Relaxed structures: amorphous Co71Ta20Zr9

A learned potential made each cell by melting and quenching, and DFT then relaxed it at 0 K.

A cell of the glass, with its volume free (Co70Ta20Zr9), relaxed in r2SCAN:
99
Lattice="10.9381 0 0 0 10.9381 0 0 0 10.9381" pbc="T T T"
Co 9.414 6.694 0.028
Co 0.254 5.328 0.15
Co 4.124 1.748 0.384
Co 2.576 6.278 0.474
Ta 5.039 7.56 0.84
Co 10.407 0.858 0.882
Zr 9.682 9.239 0.944
Co 3.469 10.53 0.985
Co 0.835 7.713 1.124
Ta 6.51 0.713 1.168
Co 1.257 10.166 1.357
Ta 0.072 3.31 1.501
Ta 8.236 4.458 1.45
Co 7.703 7.008 1.491
Co 5.891 5.301 1.633
Co 7.072 9.221 1.7
Co 2.04 1.516 1.918
Zr 3.63 3.696 2.144
Co 2.873 8.397 2.064
Co 6.183 2.941 2.218
Co 8.564 1.996 2.326
Co 1.556 5.297 2.279
Co 5.016 9.765 2.578
Co 4.431 1.197 2.748
Ta 10.245 6.286 2.717
Co 3.768 6.305 2.785
Co 8.677 10.636 2.928
Co 5.908 7.404 3.154
Co 2.767 10.517 3.315
Ta 10.89 1.155 3.366
Co 7.618 5.706 3.524
Co 6.704 0.814 3.722
Co 1.245 3.389 3.665
Co 9.709 3.835 3.66
Co 1.71 7.046 3.784
Ta 8.392 8.149 3.789
Zr 0.601 9.228 3.861
Co 5.401 5.094 3.955
Co 7.469 3.393 4.106
Ta 3.869 8.298 4.499
Co 6.435 9.423 4.573
Co 8.859 1.579 4.725
Ta 2.549 1.648 4.757
Co 0.45 5.379 4.827
Co 4.623 10.897 4.803
Ta 5.218 2.61 4.956
Ta 3.017 4.843 4.956
Co 10.316 7.579 5.192
Co 9.155 10.148 5.212
Co 6.276 7.064 5.422
Co 0.386 0.557 5.582
Zr 8.688 5.5 5.827
Zr 0.076 3.246 6.001
Co 6.165 4.68 6.113
Co 2.625 10.182 6.086
Ta 1.82 7.223 6.226
Ta 6.913 0.416 6.275
Co 7.88 2.894 6.414
Co 4.292 6.716 6.648
Co 3.37 3.006 6.693
Co 4.929 9.288 6.687
Co 9.473 0.955 6.935
Co 4.354 0.774 7.01
Zr 7.962 8.538 6.972
Co 10.708 6.289 7.196
Zr 0.119 9.481 7.156
Co 1.988 4.964 7.338
Co 5.758 2.551 7.572
Co 6.697 6.406 7.756
Zr 1.602 1.427 7.856
Co 2.623 8.712 8.005
Ta 4.66 4.728 8.144
Co 9.486 2.982 8.186
Co 7.421 4.234 8.357
Co 6.327 10.128 8.434
Co 7.69 1.478 8.522
Co 0.102 4.629 8.696
Co 8.951 6.364 8.657
Ta 4.928 7.842 8.846
Co 3.86 2.259 9.014
Co 2.914 6.428 8.95
Co 9.633 8.837 9.241
Ta 3.619 10.615 9.208
Ta 9.974 0.426 9.33
Ta 0.665 7.313 9.401
Co 5.771 1.061 9.639
Co 1.053 9.879 9.928
Co 10.835 2.746 10.067
Zr 2.332 3.89 10.098
Co 9.045 4.422 10.082
Ta 7.434 8.19 10.075
Co 6.905 5.775 10.224
Co 7.811 10.621 10.247
Co 1.72 1.226 10.549
Ta 6.001 3.4 10.511
Co 4.512 5.424 10.543
Co 2.918 8.476 10.557
Co 5.408 9.786 10.728
Co 8.394 2.163 10.873

A cell of the glass, with its volume free (Co72Ta20Zr9), relaxed in r2SCAN:
101
Lattice="10.9896 0 0 0 10.9896 0 0 0 10.9896" pbc="T T T"
Co 10.963 4.583 0.044
Ta 8.216 8.189 0.214
Co 8.754 5.518 0.386
Co 10.713 7.07 0.371
Ta 8.091 2.996 0.486
Co 3.753 5.041 0.533
Co 3.549 10.048 0.535
Co 7.365 0.526 0.637
Co 4.013 7.44 0.665
Co 1.544 8.387 0.718
Ta 6.298 5.986 0.864
Co 5.957 9.322 0.91
Co 2.391 1.4 1.243
Ta 1.827 3.86 1.612
Co 9.603 0.574 1.672
Zr 5.013 0.639 1.918
Co 10.075 3.344 1.853
Ta 0.992 10.406 1.916
Co 1.898 6.402 2.003
Co 9.984 8.6 2.077
Ta 5.792 3.469 2.525
Co 8.146 4.56 2.645
Co 8.054 7.064 2.573
Co 5.717 7.812 2.638
Co 7.914 2.039 2.756
Zr 10.514 5.848 2.783
Ta 3.999 5.681 2.902
Ta 3.257 8.598 2.867
Zr 7.682 9.974 2.905
Co 3.456 2.692 3.023
Ta 0.42 1.846 3.141
Co 2.939 0.164 3.343
Co 6.323 5.639 3.606
Co 0.792 8.194 3.765
Co 10.234 10.122 3.878
Co 1.366 4.185 4.06
Co 5.133 9.737 4.148
Co 6.083 1.379 4.209
Co 9.808 3.69 4.366
Co 9.507 7.866 4.371
Co 7.27 3.497 4.761
Zr 8.904 1.074 4.896
Co 8.489 5.604 4.876
Co 2.257 2.05 5.02
Ta 2.169 6.454 4.993
Co 4.506 7.172 4.966
Ta 1.253 10.766 5.027
Zr 6.925 7.822 5.071
Zr 4.266 3.525 5.388
Co 2.83 8.974 5.39
Co 10.784 6.023 5.462
Co 6.772 10.593 5.703
Co 5.952 5.296 5.8
Zr 4.101 0.419 5.907
Co 0.092 2.391 5.857
Co 8.914 9.481 5.916
Co 1.683 4.109 6.397
Co 6.484 1.965 6.46
Ta 0.252 8.252 6.529
Co 8.646 2.863 6.684
Co 5.04 9.146 6.655
Co 10.574 10.921 6.708
Co 8.777 7.133 6.814
Co 3.813 5.587 6.853
Co 10.28 4.459 6.974
Co 5.79 7.001 7.362
Ta 7.664 4.948 7.501
Ta 3.153 7.788 7.54
Co 8.346 0.245 7.553
Co 1.375 6.064 7.627
Co 7.253 8.95 7.59
Co 1.797 9.954 7.643
Zr 1.819 1.583 7.848
Co 5.417 3.951 7.919
Co 5.966 10.96 7.937
Co 10.17 1.894 8.073
Co 4.52 1.886 8.291
Co 3.05 4.036 8.341
Co 9.381 8.952 8.475
Co 3.762 10.461 8.69
Co 0.621 3.918 8.806
Ta 7.175 2.112 8.874
Co 10.786 10.735 8.919
Zr 9.994 6.335 8.994
Co 7.403 6.992 9.225
Co 0.687 8.353 9.225
Co 9.298 3.62 9.29
Ta 4.781 5.867 9.353
Ta 5.451 8.682 9.556
Co 7.592 10.159 9.685
Co 7.003 4.574 9.843
Co 2.959 8.494 9.844
Co 9.103 0.964 10.048
Co 5.496 0.34 10.241
Co 3.328 1.188 10.214
Ta 1.891 6.079 10.18
Co 1.645 10.524 10.239
Co 2.294 3.268 10.297
Ta 5.006 3.166 10.672
Ta 0.218 1.823 10.92
Co 10.307 9.711 10.945

A cell of the glass, with its volume free (Co70Ta20Zr9), relaxed in r2SCAN:
99
Lattice="10.9365 0 0 0 10.9365 0 0 0 10.9365" pbc="T T T"
Zr 0.839 9.411 0.076
Ta 4.37 9.485 0.068
Co 1.601 6.909 0.251
Ta 2.831 4.723 0.382
Co 0.149 5.01 0.466
Co 4.057 7.098 0.561
Co 9.676 2.971 0.67
Co 8.71 0.964 0.819
Zr 6.187 5.603 0.967
Co 6.486 8.351 0.975
Co 6.819 10.616 1.048
Co 4.814 1.133 1.412
Ta 7.054 2.737 1.549
Co 8.448 7.342 1.701
Co 0.508 0.723 1.821
Co 4.541 3.502 1.759
Co 2.69 1.96 2.036
Ta 10.894 7.521 2.136
Co 2.996 10.435 2.119
Co 2.416 8.029 2.191
Co 0.795 3.358 2.294
Ta 9.263 10.03 2.302
Zr 9.339 4.94 2.46
Co 3.641 5.753 2.522
Co 1.286 5.531 2.566
Co 5.161 10.256 2.776
Ta 4.902 7.742 2.916
Co 7.298 0.678 3.242
Zr 9.57 2.123 3.247
Co 7.128 9.037 3.339
Co 5.567 4.768 3.533
Ta 1.109 9.89 3.572
Ta 5.192 2.039 3.872
Co 1.131 1.746 4.026
Co 7.42 3.549 3.998
Ta 2.98 3.957 3.986
Co 9.659 8.413 4.069
Zr 7.511 6.603 4.233
Co 3.185 0.644 4.306
Ta 1.998 6.947 4.45
Co 3.461 9.053 4.375
Co 10.433 6.311 4.485
Co 9.934 0.002 4.57
Co 0.556 4.233 4.756
Co 4.305 6.244 5.015
Co 5.638 10.58 4.966
Co 9.089 4.572 5.529
Ta 8.088 9.535 5.612
Co 10.343 2.318 5.743
Zr 7.684 1.677 5.867
Ta 5.453 8.267 5.892
Co 0.926 0.42 6.028
Ta 0.245 8.9 6.119
Zr 5.403 4.032 6.243
Ta 2.405 2.441 6.292
Co 9.12 7.348 6.329
Co 4.983 1.34 6.416
Co 0.484 6.416 6.669
Co 2.917 7.763 6.747
Zr 3.209 10.354 6.663
Co 7.296 5.691 6.774
Co 9.573 0.068 6.916
Ta 2.663 5.186 6.853
Co 0.117 4.168 7.147
Co 6.352 10.457 7.36
Co 5.008 6.42 7.509
Co 8.518 3.504 7.622
Co 7.091 7.793 7.881
Ta 10.916 1.826 8.072
Co 6.4 2.384 8.2
Co 4.077 2.58 8.215
Ta 9.351 5.878 8.321
Co 4.84 8.843 8.281
Co 0.572 10.25 8.317
Ta 9.349 8.9 8.484
Co 0.774 7.839 8.634
Co 2.255 1.08 8.694
Co 1.952 3.554 8.797
Co 4.605 0.331 8.878
Co 6.705 5.219 8.962
Zr 8.272 0.706 9.097
Co 4.16 4.766 9.066
Co 2.655 9.571 9.068
Co 0.913 5.535 9.19
Ta 3.13 7.125 9.232
Co 10.229 3.743 9.462
Co 6.697 9.527 9.672
Co 5.642 7.231 9.782
Co 7.859 3.245 9.948
Co 7.898 7.272 10.158
Co 10.519 0.536 10.291
Co 6.086 1.157 10.398
Co 5.618 3.462 10.384
Co 3.607 2.44 10.54
Co 10.185 7.112 10.544
Co 2.641 0.365 10.898
Ta 1.064 2.435 10.864
Co 8.664 5.191 10.884
Co 8.793 9.357 10.919

A cell of the glass, with its volume free (Co72Ta20Zr9), relaxed in r2SCAN:
101
Lattice="11.0054 0 0 0 11.0054 0 0 0 11.0054" pbc="T T T"
Co 9.495 2.708 0.127
Ta 0.542 7.42 0.114
Co 6.788 9.859 0.232
Ta 8.941 0.015 0.339
Co 0.028 4.827 0.452
Co 3.024 7.722 0.547
Ta 5.561 7.793 0.469
Co 5.259 0.433 0.666
Ta 1.462 2.63 0.753
Co 7.349 6.296 1.1
Co 3.63 3.837 1.189
Co 3.757 9.814 1.236
Ta 1.319 10.425 1.158
Co 9.554 6.895 1.263
Co 10.232 9.194 1.424
Co 8.941 4.641 1.596
Co 3.357 1.28 1.719
Co 5.708 2.494 1.739
Co 4.798 5.637 1.893
Co 2.303 5.995 1.899
Co 7.93 8.604 1.923
Co 10.443 1.002 2.009
Co 8.147 2.566 2.05
Co 7.115 0.588 2.247
Co 10.566 3.23 2.55
Co 10.893 5.731 2.703
Co 3.779 7.809 2.802
Co 1.412 8.171 2.758
Co 1.712 4.143 3.035
Co 6.251 7.07 3.126
Zr 5.708 9.572 3.076
Co 8.952 10.374 3.168
Ta 6.808 4.536 3.272
Co 8.505 6.531 3.296
Co 2.893 10.127 3.371
Co 4.715 0.863 3.545
Ta 4.134 3.323 3.491
Co 10.103 8.177 3.486
Co 0.282 10.275 3.57
Zr 1.623 1.549 3.686
Co 6.491 2.233 4.129
Ta 9.178 1.816 4.345
Co 9.287 4.57 4.374
Ta 4.263 6.028 4.456
Co 7.786 8.462 4.508
Co 7.328 10.992 4.67
Zr 1.052 6.284 4.814
Co 0.291 3.388 4.929
Co 3.17 8.462 5.049
Co 2.622 4.034 5.331
Co 7.183 5.965 5.32
Co 5.584 8.017 5.304
Co 0.696 8.826 5.358
Co 9.561 7.049 5.455
Co 4.736 10.55 5.537
Co 10.967 0.515 5.581
Co 2.345 10.893 5.605
Co 4.047 1.95 5.738
Co 9.371 9.671 5.719
Co 7.909 3.419 5.908
Ta 5.5 4.121 6.078
Co 6.335 1.336 6.333
Co 1.564 2.032 6.566
Co 6.873 9.797 6.554
Co 8.609 0.673 6.759
Co 10.128 2.542 6.879
Co 0.999 4.543 6.971
Ta 9.576 5.129 6.998
Co 2.107 9.235 7.13
Co 5.438 6.554 7.171
Ta 7.822 7.609 7.163
Zr 2.743 6.525 7.311
Ta 4.577 8.907 7.432
Ta 3.2 3.511 7.752
Co 7.207 5.03 7.771
Zr 10.802 8.032 7.772
Ta 3.514 0.518 7.89
Ta 0.422 0.165 8.051
Co 5.566 2.543 8.177
Co 8.806 9.747 8.289
Ta 8.087 2.913 8.473
Zr 6.579 0.192 8.839
Co 4.864 4.917 8.793
Co 0.469 5.927 8.948
Co 6.488 8.643 9.025
Co 9.318 0.978 9.073
Zr 0.004 3.363 9.141
Co 2.031 1.982 9.165
Co 4.407 7.236 9.36
Ta 2.309 8.908 9.438
Co 6.72 6.411 9.517
Co 9.212 5.515 9.83
Co 4.588 9.85 9.885
Co 10.75 9.567 9.983
Ta 4.281 2.36 10.343
Zr 2.71 5.271 10.3
Ta 8.62 8.134 10.301
Co 2.833 0.266 10.421
Co 0.258 0.944 10.506
Co 7.18 1.782 10.765
Zr 6.563 4.265 10.942
